Relaxed structures from a DFT study of the reaction (O)2HfCl2* + H2O → (O)2HfCl(OH)* + HCl (co-reactant's ligand exchange; following O-H* + HfCl4 → O-HfCl3* + HCl and then O-H* + O-HfCl3* → (O)2HfCl2* + HCl; the grafted Hf is bonded to two O of the surface) on hydroxylated monoclinic HfO2(-111), with 2.3 terminal OH and 2.3 bridging OH per nm²

They can include metastable forms and reference structures, such as a clean host or a free molecule. Learned potentials proposed many of the starting structures, and made any amorphous part.

A slab (Cl2H10Hf37O78), relaxed in r2SCAN+rVV10 with the first 45 atoms held:
127
Lattice="11.8704 0 0 -4.9449 11.0328 0 0 0 27.5" pbc="T T F"
H 5.751 0.775 6.004
H 0.148 4.439 6
H 6.411 8.122 6.001
O 6.536 0.742 6.556
O 0.933 4.409 6.553
O 7.196 8.091 6.554
H 7.313 2.317 6.789
H 1.708 5.995 6.787
H -3.897 9.674 6.787
O 7.827 3.063 7.194
O 2.221 6.74 7.193
O -3.384 10.418 7.194
O 10.59 0.437 7.717
O 4.985 4.115 7.717
O -0.62 7.793 7.717
O 4.18 0.523 7.891
O -1.425 4.201 7.891
O 4.84 7.878 7.891
O 1.743 1.992 8.309
Hf 9.5 2.307 8.263
O 8.008 5.67 8.308
Hf 3.895 5.984 8.263
O 2.403 9.348 8.307
Hf -1.71 9.662 8.263
Hf 6.26 0.164 8.485
O 8.253 0.694 8.528
Hf 3.756 2.563 8.468
Hf 0.655 3.841 8.484
O 2.648 4.372 8.528
Hf -1.849 6.241 8.467
Hf 6.92 7.519 8.484
O -2.957 8.05 8.527
Hf 4.416 9.918 8.467
Hf 0.508 0.409 8.787
Hf 6.774 4.087 8.787
Hf 1.168 7.764 8.787
O 5.817 2.116 9.188
O 0.213 5.793 9.187
O 6.478 9.47 9.187
O -0.556 2.245 9.378
O 5.71 5.923 9.378
O 0.104 9.6 9.378
O 8.502 3.201 9.728
O 2.897 6.879 9.728
O -2.708 10.556 9.728
O 3.702 2.765 10.436
O -1.906 6.449 10.433
O 4.357 10.124 10.435
O 6.615 0.152 10.791
O 1.009 3.824 10.787
O 7.274 7.502 10.786
O 0.203 0.299 10.938
O 6.473 3.975 10.941
O 0.864 7.658 10.938
Hf 5.493 1.976 11.297
Hf -0.115 5.656 11.295
Hf 6.151 9.332 11.295
Hf -0.269 2.278 11.543
Hf 6 5.955 11.549
O 4.224 0.412 11.612
O -1.385 4.092 11.605
O 4.886 7.766 11.615
Hf 0.389 9.636 11.558
O 9.622 1.683 11.681
O 4.024 5.355 11.678
Hf 2.908 7.168 11.746
O -1.581 9.036 11.684
Hf 8.51 3.497 11.754
Hf -2.698 10.846 11.751
Hf 8.361 0.122 11.992
Hf 2.756 3.796 11.983
Hf -2.85 7.474 11.986
O 2.428 9.148 12.349
O 1.772 1.786 12.353
O 8.037 5.474 12.357
O 7.232 1.951 12.526
O 1.633 5.633 12.493
O -3.973 9.306 12.501
O -1.057 6.681 12.845
O 5.205 10.357 12.845
O 4.556 2.99 12.854
O -0.272 2.562 13.564
O 5.988 6.211 13.581
O 0.384 9.917 13.598
O 8.803 3.533 13.924
O 3.209 7.199 13.916
O -2.39 10.862 13.93
O 2.424 3.673 14.067
O -3.175 7.338 14.086
O 3.079 11.014 14.095
Hf 1.462 1.685 14.498
Hf 7.739 5.361 14.516
Hf 2.143 9.02 14.482
O -0.007 5.069 14.736
O 6.259 8.739 14.737
O 5.606 1.377 14.847
Hf 7.614 1.938 14.818
Hf 4.495 3.213 14.812
Hf 1.989 5.6 14.803
Hf -1.106 6.883 14.81
Hf -3.62 9.275 14.814
Hf 5.161 10.564 14.807
O 0.249 0.089 14.984
Hf -1.254 3.47 15.039
O 6.514 3.768 14.999
Hf 5.012 7.142 15.046
O 0.907 7.439 14.978
Hf -0.63 10.813 15.078
O 9.69 1.557 15.335
O 4.063 5.241 15.406
O -1.537 8.915 15.426
O 3.242 1.687 15.513
O -2.337 5.341 15.573
O 3.923 9.017 15.575
O 0.42 2.711 16.089
O 6.689 6.388 16.103
O 1.159 9.986 16.094
H 0.936 3.454 16.502
H 7.201 7.132 16.516
O 1.696 5.015 16.726
O 7.959 8.697 16.735
O 7.458 1.509 16.818
H 2.468 4.986 17.298
H -3.147 8.691 17.318
Hf 6.625 0.033 17.598
Cl 4.351 0.516 18.136
Cl 3.047 9.951 19.15

A slab (Cl2H12Hf37O79), relaxed in r2SCAN+rVV10 with the first 45 atoms held:
130
Lattice="11.8704 0 0 -4.9449 11.0328 0 0 0 27.5" pbc="T T F"
H 5.751 0.775 6.004
H 0.148 4.439 6
H 6.411 8.122 6.001
O 6.536 0.742 6.556
O 0.933 4.409 6.553
O 7.196 8.091 6.554
H 7.313 2.317 6.789
H 1.708 5.995 6.787
H -3.897 9.674 6.787
O 7.827 3.063 7.194
O 2.221 6.74 7.193
O -3.384 10.418 7.194
O 10.59 0.437 7.717
O 4.985 4.115 7.717
O -0.62 7.793 7.717
O 4.18 0.523 7.891
O -1.425 4.201 7.891
O 4.84 7.878 7.891
O 1.743 1.992 8.309
Hf 9.5 2.307 8.263
O 8.008 5.67 8.308
Hf 3.895 5.984 8.263
O 2.403 9.348 8.307
Hf -1.71 9.662 8.263
Hf 6.26 0.164 8.485
O 8.253 0.694 8.528
Hf 3.756 2.563 8.468
Hf 0.655 3.841 8.484
O 2.648 4.372 8.528
Hf -1.849 6.241 8.467
Hf 6.92 7.519 8.484
O -2.957 8.05 8.527
Hf 4.416 9.918 8.467
Hf 0.508 0.409 8.787
Hf 6.774 4.087 8.787
Hf 1.168 7.764 8.787
O 5.817 2.116 9.188
O 0.213 5.793 9.187
O 6.478 9.47 9.187
O -0.556 2.245 9.378
O 5.71 5.923 9.378
O 0.104 9.6 9.378
O 8.502 3.201 9.728
O 2.897 6.879 9.728
O -2.708 10.556 9.728
O 3.707 2.773 10.432
O -1.91 6.449 10.431
O 4.361 10.123 10.437
O 6.616 0.153 10.796
O 1.014 3.835 10.787
O 7.272 7.51 10.79
O 0.207 0.296 10.946
O 6.468 3.972 10.935
O 0.853 7.652 10.935
Hf 5.498 1.972 11.296
Hf -0.114 5.658 11.292
Hf 6.142 9.343 11.308
Hf -0.262 2.28 11.542
Hf 6.002 5.952 11.535
O 4.218 0.413 11.594
O -1.386 4.09 11.588
O 4.891 7.759 11.619
Hf 0.379 9.641 11.56
O 9.635 1.675 11.694
Hf 8.514 3.488 11.749
O 4.03 5.362 11.684
Hf 2.911 7.175 11.74
O -1.599 9.032 11.682
Hf -2.692 10.849 11.759
Hf 8.372 0.112 12.005
Hf 2.763 3.8 11.977
Hf -2.859 7.467 11.986
O 1.792 1.794 12.34
O 8.019 5.468 12.339
O 2.411 9.145 12.32
O 7.239 1.949 12.52
O 1.644 5.652 12.5
O -3.982 9.308 12.533
O 4.561 2.998 12.845
O -1.091 6.655 12.838
O 5.193 10.303 12.879
O -0.229 2.602 13.546
O 5.983 6.191 13.6
O 0.349 9.9 13.592
O 8.799 3.552 13.904
O 3.243 7.256 13.952
O -2.37 10.903 13.963
O 2.442 3.685 14.06
O -3.253 7.305 14.089
O 3.076 11.002 14.087
Hf 2.039 9.023 14.436
Hf 1.491 1.707 14.486
Hf 7.765 5.329 14.499
O 0.012 5.056 14.73
O 5.583 1.377 14.803
Hf 7.588 1.918 14.816
Hf 4.505 3.212 14.806
Hf 1.986 5.604 14.809
Hf -1.123 6.866 14.797
Hf -3.602 9.291 14.768
O 0.24 0.113 14.859
O 6.192 8.75 14.936
Hf 5.179 10.623 14.881
Hf -1.245 3.475 15.02
O 6.521 3.752 15.029
Hf 5.022 7.081 15.042
O 0.889 7.411 14.953
O 9.705 1.602 15.237
Hf -0.61 10.821 15.194
O -1.567 8.83 15.257
O 4.065 5.244 15.433
O 3.252 1.753 15.581
O -2.337 5.324 15.578
O 3.67 9.151 15.783
O 0.416 2.694 16.087
O 6.698 6.313 16.134
O 1.135 9.973 16.085
H 0.926 3.435 16.505
H 7.223 6.944 16.646
O 7.526 1.236 16.719
O 1.694 5.017 16.727
O -3.65 9.218 16.814
H -2.335 10.007 17.217
Hf 2.723 10.451 17.213
O -1.538 10.645 17.211
H 2.465 4.989 17.3
H 7.416 9.524 17.255
H 3.086 0.461 17.538
Cl 5.267 10.682 17.62
Cl 2.017 9.947 19.396

A slab (Cl2H12Hf37O79), relaxed in r2SCAN+rVV10 with the first 45 atoms held:
130
Lattice="11.8704 0 0 -4.9449 11.0328 0 0 0 27.5" pbc="T T F"
H 5.751 0.775 6.004
H 0.148 4.439 6
H 6.411 8.122 6.001
O 6.536 0.742 6.556
O 0.933 4.409 6.553
O 7.196 8.091 6.554
H 7.313 2.317 6.789
H 1.708 5.995 6.787
H -3.897 9.674 6.787
O 7.827 3.063 7.194
O 2.221 6.74 7.193
O -3.384 10.418 7.194
O 10.59 0.437 7.717
O 4.985 4.115 7.717
O -0.62 7.793 7.717
O 4.18 0.523 7.891
O -1.425 4.201 7.891
O 4.84 7.878 7.891
O 1.743 1.992 8.309
Hf 9.5 2.307 8.263
O 8.008 5.67 8.308
Hf 3.895 5.984 8.263
O 2.403 9.348 8.307
Hf -1.71 9.662 8.263
Hf 6.26 0.164 8.485
O 8.253 0.694 8.528
Hf 3.756 2.563 8.468
Hf 0.655 3.841 8.484
O 2.648 4.372 8.528
Hf -1.849 6.241 8.467
Hf 6.92 7.519 8.484
O -2.957 8.05 8.527
Hf 4.416 9.918 8.467
Hf 0.508 0.409 8.787
Hf 6.774 4.087 8.787
Hf 1.168 7.764 8.787
O 5.817 2.116 9.188
O 0.213 5.793 9.187
O 6.478 9.47 9.187
O -0.556 2.245 9.378
O 5.71 5.923 9.378
O 0.104 9.6 9.378
O 8.502 3.201 9.728
O 2.897 6.879 9.728
O -2.708 10.556 9.728
O 3.704 2.77 10.433
O -1.91 6.448 10.433
O 4.36 10.118 10.436
O 6.614 0.156 10.792
O 1.012 3.832 10.79
O 7.272 7.507 10.788
O 0.207 0.296 10.944
O 6.469 3.973 10.934
O 0.853 7.65 10.935
Hf 5.494 1.971 11.295
Hf -0.116 5.661 11.296
Hf 6.146 9.342 11.31
Hf -0.263 2.278 11.543
Hf 6.003 5.95 11.532
O 4.217 0.413 11.6
O -1.384 4.091 11.6
O 4.894 7.759 11.632
Hf 0.38 9.64 11.553
O 9.63 1.682 11.682
Hf 8.514 3.494 11.746
O 4.027 5.358 11.676
Hf 2.913 7.169 11.738
O -1.596 9.032 11.68
Hf -2.697 10.843 11.764
Hf 8.373 0.116 11.995
Hf 2.76 3.795 11.98
Hf -2.86 7.471 11.991
O 1.787 1.788 12.347
O 8.024 5.472 12.343
O 2.417 9.142 12.31
O 7.237 1.953 12.519
O 1.645 5.647 12.503
O -3.983 9.304 12.531
O 4.559 3 12.846
O -1.087 6.664 12.844
O 5.203 10.34 12.867
O -0.242 2.575 13.554
O 5.977 6.155 13.595
O 0.356 9.899 13.584
O 8.794 3.548 13.904
O 3.238 7.245 13.952
O -2.38 10.896 13.969
O 2.434 3.669 14.066
O -3.242 7.308 14.095
O 3.074 11.002 14.072
Hf 2.049 9.013 14.424
Hf 1.479 1.689 14.497
Hf 7.763 5.329 14.507
O 0.005 5.054 14.726
O 5.579 1.373 14.781
Hf 7.587 1.921 14.793
Hf 4.497 3.2 14.808
Hf 1.98 5.596 14.804
Hf -1.127 6.873 14.807
O 6.143 8.74 14.847
Hf -3.614 9.272 14.822
O 0.24 0.093 14.924
O 0.888 7.408 14.95
Hf 5.169 10.611 14.867
Hf -1.25 3.471 15.022
O 6.516 3.748 15.04
Hf 5.028 7.06 15.029
Hf -0.607 10.815 15.169
O 9.691 1.597 15.252
O -1.558 8.853 15.306
O 4.056 5.225 15.434
O 3.24 1.727 15.594
O -2.334 5.32 15.577
O 3.667 9.171 15.777
O 0.409 2.698 16.092
O 6.714 6.352 16.12
O 1.147 9.949 16.061
H 0.918 3.44 16.506
H 7.242 7.063 16.539
O 7.498 1.233 16.706
O 1.687 5.024 16.731
O -3.821 8.911 16.771
H 7.274 9.235 17.244
Hf 2.706 10.464 17.201
H 2.47 4.983 17.286
O -0.989 10.924 17.373
H 3.554 0.696 17.716
Cl 5.205 10.646 17.693
H -0.404 10.529 18.041
Cl 1.628 10.067 19.296

A slab (Cl2H12Hf37O79), relaxed in r2SCAN+rVV10 with the first 45 atoms held:
130
Lattice="11.8704 0 0 -4.9449 11.0328 0 0 0 27.5" pbc="T T F"
H 5.751 0.775 6.004
H 0.148 4.439 6
H 6.411 8.122 6.001
O 6.536 0.742 6.556
O 0.933 4.409 6.553
O 7.196 8.091 6.554
H 7.313 2.317 6.789
H 1.708 5.995 6.787
H -3.897 9.674 6.787
O 7.827 3.063 7.194
O 2.221 6.74 7.193
O -3.384 10.418 7.194
O 10.59 0.437 7.717
O 4.985 4.115 7.717
O -0.62 7.793 7.717
O 4.18 0.523 7.891
O -1.425 4.201 7.891
O 4.84 7.878 7.891
O 1.743 1.992 8.309
Hf 9.5 2.307 8.263
O 8.008 5.67 8.308
Hf 3.895 5.984 8.263
O 2.403 9.348 8.307
Hf -1.71 9.662 8.263
Hf 6.26 0.164 8.485
O 8.253 0.694 8.528
Hf 3.756 2.563 8.468
Hf 0.655 3.841 8.484
O 2.648 4.372 8.528
Hf -1.849 6.241 8.467
Hf 6.92 7.519 8.484
O -2.957 8.05 8.527
Hf 4.416 9.918 8.467
Hf 0.508 0.409 8.787
Hf 6.774 4.087 8.787
Hf 1.168 7.764 8.787
O 5.817 2.116 9.188
O 0.213 5.793 9.187
O 6.478 9.47 9.187
O -0.556 2.245 9.378
O 5.71 5.923 9.378
O 0.104 9.6 9.378
O 8.502 3.201 9.728
O 2.897 6.879 9.728
O -2.708 10.556 9.728
O 3.704 2.773 10.435
O -1.907 6.457 10.436
O 4.363 10.127 10.434
O 6.616 0.156 10.785
O 1.008 3.827 10.793
O 7.282 7.503 10.794
O 0.205 0.297 10.941
O 6.472 3.977 10.942
O 0.865 7.66 10.941
Hf 5.493 1.975 11.294
Hf -0.13 5.668 11.315
Hf 6.159 9.329 11.295
Hf -0.269 2.282 11.539
Hf 6.003 5.96 11.548
O 4.219 0.414 11.593
O -1.39 4.088 11.597
O 4.888 7.768 11.601
Hf 0.39 9.64 11.554
O 9.622 1.683 11.68
O 4.025 5.354 11.679
Hf 2.912 7.173 11.739
O -1.576 9.036 11.701
Hf -2.698 10.843 11.749
Hf 8.507 3.496 11.753
Hf 8.363 0.125 11.985
Hf 2.756 3.794 11.979
Hf -2.83 7.462 12.015
O 1.774 1.788 12.349
O 2.432 9.157 12.337
O 8.031 5.474 12.363
O 7.224 1.947 12.525
O 1.639 5.635 12.498
O -3.969 9.302 12.516
O 5.204 10.352 12.846
O 4.549 2.978 12.862
O -1.074 6.644 12.873
O -0.264 2.573 13.561
O 5.979 6.218 13.582
O 0.402 9.978 13.585
O 8.796 3.516 13.907
O 3.242 7.211 13.897
O -2.393 10.879 13.924
O 2.415 3.68 14.073
O -3.171 7.336 14.124
O 3.086 11.026 14.092
Hf 1.463 1.688 14.486
Hf 7.733 5.355 14.512
Hf 2.149 9.037 14.458
Hf 1.993 5.631 14.745
Hf 7.618 1.94 14.818
Hf 4.492 3.222 14.817
O 0.004 5.071 14.786
O 0.911 7.467 14.811
O 6.258 8.746 14.75
Hf -3.62 9.284 14.819
Hf 5.161 10.57 14.806
O 5.612 1.389 14.896
Hf -1.126 6.884 14.913
O 0.249 0.097 14.986
Hf -1.265 3.477 15.031
O 6.509 3.77 14.999
Hf 5.015 7.151 15.051
Hf -0.636 10.827 15.065
O 9.697 1.563 15.336
O 4.03 5.244 15.417
O -1.539 8.956 15.43
O 3.235 1.699 15.514
O -2.367 5.283 15.56
O 3.918 9.024 15.577
O 0.416 2.704 16.103
O 6.682 6.382 16.106
O 1.143 9.953 16.104
H 0.918 3.413 16.546
H 7.199 7.126 16.516
O 7.963 8.685 16.736
O 7.489 1.5 16.822
O 1.646 5.341 16.778
H 0.342 6.251 17.143
O -0.474 6.845 17.096
H 2.421 5.339 17.347
H -0.149 7.737 17.272
H -3.142 8.655 17.316
Hf 6.614 0.04 17.582
Cl 4.345 0.518 18.14
Cl 2.948 9.912 19.179

A slab (Cl2H12Hf37O79), relaxed in r2SCAN+rVV10 with the first 45 atoms held:
130
Lattice="11.8704 0 0 -4.9449 11.0328 0 0 0 27.5" pbc="T T F"
H 5.751 0.775 6.004
H 0.148 4.439 6
H 6.411 8.122 6.001
O 6.536 0.742 6.556
O 0.933 4.409 6.553
O 7.196 8.091 6.554
H 7.313 2.317 6.789
H 1.708 5.995 6.787
H -3.897 9.674 6.787
O 7.827 3.063 7.194
O 2.221 6.74 7.193
O -3.384 10.418 7.194
O 10.59 0.437 7.717
O 4.985 4.115 7.717
O -0.62 7.793 7.717
O 4.18 0.523 7.891
O -1.425 4.201 7.891
O 4.84 7.878 7.891
O 1.743 1.992 8.309
Hf 9.5 2.307 8.263
O 8.008 5.67 8.308
Hf 3.895 5.984 8.263
O 2.403 9.348 8.307
Hf -1.71 9.662 8.263
Hf 6.26 0.164 8.485
O 8.253 0.694 8.528
Hf 3.756 2.563 8.468
Hf 0.655 3.841 8.484
O 2.648 4.372 8.528
Hf -1.849 6.241 8.467
Hf 6.92 7.519 8.484
O -2.957 8.05 8.527
Hf 4.416 9.918 8.467
Hf 0.508 0.409 8.787
Hf 6.774 4.087 8.787
Hf 1.168 7.764 8.787
O 5.817 2.116 9.188
O 0.213 5.793 9.187
O 6.478 9.47 9.187
O -0.556 2.245 9.378
O 5.71 5.923 9.378
O 0.104 9.6 9.378
O 8.502 3.201 9.728
O 2.897 6.879 9.728
O -2.708 10.556 9.728
O 3.703 2.768 10.433
O -1.91 6.442 10.431
O 4.361 10.122 10.438
O 6.615 0.156 10.794
O 1.011 3.83 10.789
O 7.269 7.51 10.787
O 0.207 0.296 10.945
O 6.468 3.972 10.934
O 0.854 7.65 10.934
Hf 5.495 1.971 11.295
Hf -0.114 5.658 11.295
Hf 6.142 9.345 11.314
Hf -0.264 2.276 11.544
Hf 6.002 5.951 11.534
O 4.218 0.412 11.602
O -1.383 4.091 11.605
O 4.891 7.761 11.628
Hf 0.381 9.639 11.551
O 9.629 1.683 11.683
Hf 8.513 3.497 11.748
O 4.026 5.358 11.676
Hf 2.913 7.17 11.739
O -1.596 9.032 11.674
Hf -2.695 10.843 11.763
Hf 8.376 0.116 12.001
Hf 2.76 3.794 11.98
Hf -2.859 7.47 11.98
O 8.019 5.474 12.34
O 2.416 9.144 12.312
O 1.786 1.786 12.351
O 7.238 1.954 12.52
O 1.644 5.645 12.502
O -3.983 9.304 12.532
O 4.558 3.002 12.844
O -1.08 6.67 12.837
O 5.205 10.342 12.877
O -0.244 2.568 13.556
O 5.973 6.167 13.592
O 0.348 9.887 13.584
O 8.79 3.555 13.906
O 3.233 7.244 13.952
O -2.382 10.885 13.967
O 2.431 3.667 14.066
O -3.229 7.311 14.074
O 3.07 11.001 14.08
Hf 2.052 9.013 14.427
Hf 1.477 1.686 14.501
Hf 7.752 5.34 14.512
O 0 5.057 14.717
O 5.574 1.373 14.774
Hf 7.584 1.926 14.788
Hf 4.493 3.202 14.806
Hf 1.978 5.598 14.801
Hf -1.127 6.875 14.798
O 6.154 8.742 14.842
Hf -3.631 9.262 14.806
Hf 5.171 10.611 14.89
O 0.248 0.087 14.955
Hf -1.254 3.474 15.018
O 6.51 3.751 15.032
Hf 5.028 7.065 15.042
O 0.884 7.41 14.955
O 9.687 1.6 15.248
Hf -0.605 10.812 15.161
O -1.567 8.862 15.347
O 4.05 5.225 15.43
O 3.237 1.724 15.597
O -2.335 5.332 15.575
O 3.67 9.164 15.776
O 0.406 2.703 16.09
O 6.702 6.353 16.11
O 1.146 9.956 16.058
H 0.915 3.446 16.504
H 7.21 7.111 16.512
O 7.477 1.251 16.703
O 1.68 5.028 16.729
O 7.982 8.65 16.716
Hf 2.705 10.485 17.204
H 2.462 4.991 17.285
H -3.107 8.638 17.274
O -1.032 10.912 17.385
H 3.594 0.75 17.651
Cl 5.165 10.681 17.687
H -0.361 10.606 18.025
Cl 1.571 10.131 19.282

A slab (Cl2H10Hf37O78), relaxed in r2SCAN+rVV10 with the first 45 atoms held:
127
Lattice="11.8704 0 0 -4.9449 11.0328 0 0 0 27.5" pbc="T T F"
H 5.751 0.775 6.004
H 0.148 4.439 6
H 6.411 8.122 6.001
O 6.536 0.742 6.556
O 0.933 4.409 6.553
O 7.196 8.091 6.554
H 7.313 2.317 6.789
H 1.708 5.995 6.787
H -3.897 9.674 6.787
O 7.827 3.063 7.194
O 2.221 6.74 7.193
O -3.384 10.418 7.194
O 10.59 0.437 7.717
O 4.985 4.115 7.717
O -0.62 7.793 7.717
O 4.18 0.523 7.891
O -1.425 4.201 7.891
O 4.84 7.878 7.891
O 1.743 1.992 8.309
Hf 9.5 2.307 8.263
O 8.008 5.67 8.308
Hf 3.895 5.984 8.263
O 2.403 9.348 8.307
Hf -1.71 9.662 8.263
Hf 6.26 0.164 8.485
O 8.253 0.694 8.528
Hf 3.756 2.563 8.468
Hf 0.655 3.841 8.484
O 2.648 4.372 8.528
Hf -1.849 6.241 8.467
Hf 6.92 7.519 8.484
O -2.957 8.05 8.527
Hf 4.416 9.918 8.467
Hf 0.508 0.409 8.787
Hf 6.774 4.087 8.787
Hf 1.168 7.764 8.787
O 5.817 2.116 9.188
O 0.213 5.793 9.187
O 6.478 9.47 9.187
O -0.556 2.245 9.378
O 5.71 5.923 9.378
O 0.104 9.6 9.378
O 8.502 3.201 9.728
O 2.897 6.879 9.728
O -2.708 10.556 9.728
O 3.707 2.777 10.435
O -1.907 6.451 10.434
O 4.355 10.117 10.436
O 6.616 0.153 10.789
O 1.014 3.835 10.792
O 7.271 7.505 10.786
O 0.207 0.297 10.945
O 6.47 3.976 10.935
O 0.855 7.648 10.932
Hf 5.495 1.972 11.297
Hf -0.116 5.661 11.3
Hf 6.141 9.343 11.313
Hf -0.26 2.28 11.545
Hf 6.004 5.951 11.533
Hf 0.383 9.638 11.526
O 4.217 0.413 11.594
O -1.382 4.093 11.599
O 4.891 7.758 11.632
O 9.634 1.683 11.685
Hf 8.515 3.496 11.748
O 4.028 5.359 11.684
Hf 2.914 7.168 11.743
O -1.594 9.032 11.677
Hf -2.702 10.843 11.762
Hf 8.377 0.118 12
Hf 2.761 3.793 11.99
Hf -2.861 7.474 11.992
O 1.791 1.79 12.347
O 8.027 5.478 12.344
O 2.406 9.139 12.324
O 7.243 1.954 12.51
O 1.647 5.645 12.511
O -3.989 9.297 12.524
O 4.558 2.999 12.851
O -1.083 6.671 12.852
O 5.196 10.335 12.869
O -0.23 2.588 13.553
O 5.984 6.165 13.596
O 0.355 9.913 13.561
O 8.799 3.558 13.904
O -2.394 10.879 13.938
O 3.237 7.255 13.965
O 2.439 3.657 14.087
O -3.231 7.32 14.103
O 3.07 11.003 14.079
Hf 2.05 9.02 14.441
Hf 1.486 1.682 14.502
Hf 7.767 5.333 14.508
O 5.595 1.373 14.748
O 0.006 5.068 14.729
Hf 7.593 1.93 14.803
Hf 4.501 3.182 14.818
Hf 1.984 5.597 14.816
Hf -1.126 6.882 14.816
Hf -3.63 9.278 14.826
O 0.234 0.096 14.905
O 6.128 8.744 14.861
Hf 5.158 10.62 14.883
Hf -1.242 3.477 15.021
O 6.515 3.754 15.033
Hf 5.031 7.051 15.035
O 0.886 7.422 14.956
Hf -0.591 10.799 15.082
O 9.698 1.606 15.233
O -1.556 8.886 15.336
O 4.06 5.219 15.427
O 3.269 1.655 15.585
O -2.33 5.328 15.577
O 3.627 9.179 15.799
O 0.415 2.695 16.085
O 6.72 6.351 16.122
O 1.083 9.995 16.084
H 0.922 3.426 16.52
H 7.243 7.054 16.557
O 7.497 1.258 16.706
O 1.687 5.03 16.734
O -3.82 8.94 16.773
Hf 2.687 10.481 17.221
H 2.448 4.992 17.319
H 7.289 9.264 17.268
Cl 5.219 10.69 17.621
Cl 1.951 10.01 19.399

A slab (ClH11Hf37O79), relaxed in r2SCAN+rVV10 with the first 45 atoms held:
128
Lattice="11.8704 0 0 -4.9449 11.0328 0 0 0 27.5" pbc="T T F"
H 5.751 0.775 6.004
H 0.148 4.439 6
H 6.411 8.122 6.001
O 6.536 0.742 6.556
O 0.933 4.409 6.553
O 7.196 8.091 6.554
H 7.313 2.317 6.789
H 1.708 5.995 6.787
H -3.897 9.674 6.787
O 7.827 3.063 7.194
O 2.221 6.74 7.193
O -3.384 10.418 7.194
O 10.59 0.437 7.717
O 4.985 4.115 7.717
O -0.62 7.793 7.717
O 4.18 0.523 7.891
O -1.425 4.201 7.891
O 4.84 7.878 7.891
O 1.743 1.992 8.309
Hf 9.5 2.307 8.263
O 8.008 5.67 8.308
Hf 3.895 5.984 8.263
O 2.403 9.348 8.307
Hf -1.71 9.662 8.263
Hf 6.26 0.164 8.485
O 8.253 0.694 8.528
Hf 3.756 2.563 8.468
Hf 0.655 3.841 8.484
O 2.648 4.372 8.528
Hf -1.849 6.241 8.467
Hf 6.92 7.519 8.484
O -2.957 8.05 8.527
Hf 4.416 9.918 8.467
Hf 0.508 0.409 8.787
Hf 6.774 4.087 8.787
Hf 1.168 7.764 8.787
O 5.817 2.116 9.188
O 0.213 5.793 9.187
O 6.478 9.47 9.187
O -0.556 2.245 9.378
O 5.71 5.923 9.378
O 0.104 9.6 9.378
O 8.502 3.201 9.728
O 2.897 6.879 9.728
O -2.708 10.556 9.728
O 3.697 2.755 10.433
O -1.908 6.448 10.433
O 4.361 10.126 10.435
O 6.613 0.151 10.793
O 1.005 3.821 10.783
O 7.276 7.506 10.789
O 0.204 0.298 10.936
O 6.472 3.974 10.94
O 0.863 7.658 10.94
Hf 5.494 1.973 11.295
Hf -0.116 5.656 11.293
Hf 6.152 9.335 11.296
Hf -0.272 2.275 11.544
Hf 6 5.954 11.546
O 4.227 0.41 11.624
O -1.385 4.09 11.612
O 4.889 7.766 11.615
Hf 0.391 9.635 11.574
O 9.62 1.682 11.678
O 4.024 5.354 11.669
Hf 2.908 7.169 11.742
O -1.582 9.037 11.69
Hf 8.509 3.493 11.754
Hf -2.694 10.85 11.752
Hf 8.359 0.121 11.993
Hf 2.754 3.798 11.971
Hf -2.849 7.474 11.987
O 2.44 9.149 12.338
O 1.765 1.786 12.355
O 8.038 5.47 12.355
O 7.23 1.95 12.525
O 1.631 5.633 12.487
O -3.967 9.316 12.507
O 4.551 2.996 12.84
O -1.059 6.678 12.842
O 5.208 10.36 12.846
O -0.285 2.545 13.572
O 5.986 6.204 13.577
O 0.393 9.888 13.614
O 8.793 3.524 13.928
O 3.212 7.189 13.909
O -2.383 10.89 13.959
O 2.418 3.674 14.05
O -3.181 7.331 14.082
O 3.082 11.012 14.095
Hf 1.452 1.693 14.501
Hf 7.737 5.357 14.511
Hf 2.149 9.008 14.475
O -0.012 5.055 14.731
O 6.267 8.736 14.726
O 5.581 1.371 14.818
Hf 7.597 1.931 14.827
Hf 4.489 3.228 14.792
Hf 1.983 5.596 14.795
Hf -1.107 6.875 14.805
Hf -3.619 9.275 14.809
Hf 5.159 10.562 14.808
O 0.245 0.091 14.992
Hf -1.267 3.464 15.044
O 6.503 3.767 14.991
Hf 5.013 7.143 15.04
O 0.907 7.423 14.972
Hf -0.636 10.801 15.119
O 9.666 1.552 15.363
O 4.057 5.239 15.406
O -1.542 8.894 15.414
O 3.213 1.752 15.57
O -2.342 5.335 15.573
O 3.943 9.002 15.568
O 0.407 2.712 16.099
O 6.686 6.385 16.101
O 1.225 9.939 16.088
H 0.924 3.461 16.499
H 7.2 7.13 16.51
O 1.692 5.005 16.722
O 7.959 8.7 16.733
O 7.369 1.553 16.832
H 3.808 1.102 17.324
H 2.473 4.987 17.281
H -3.136 8.679 17.3
O 4.389 0.328 17.361
Hf 6.389 0.122 17.55
Cl 2.318 10.241 19.542
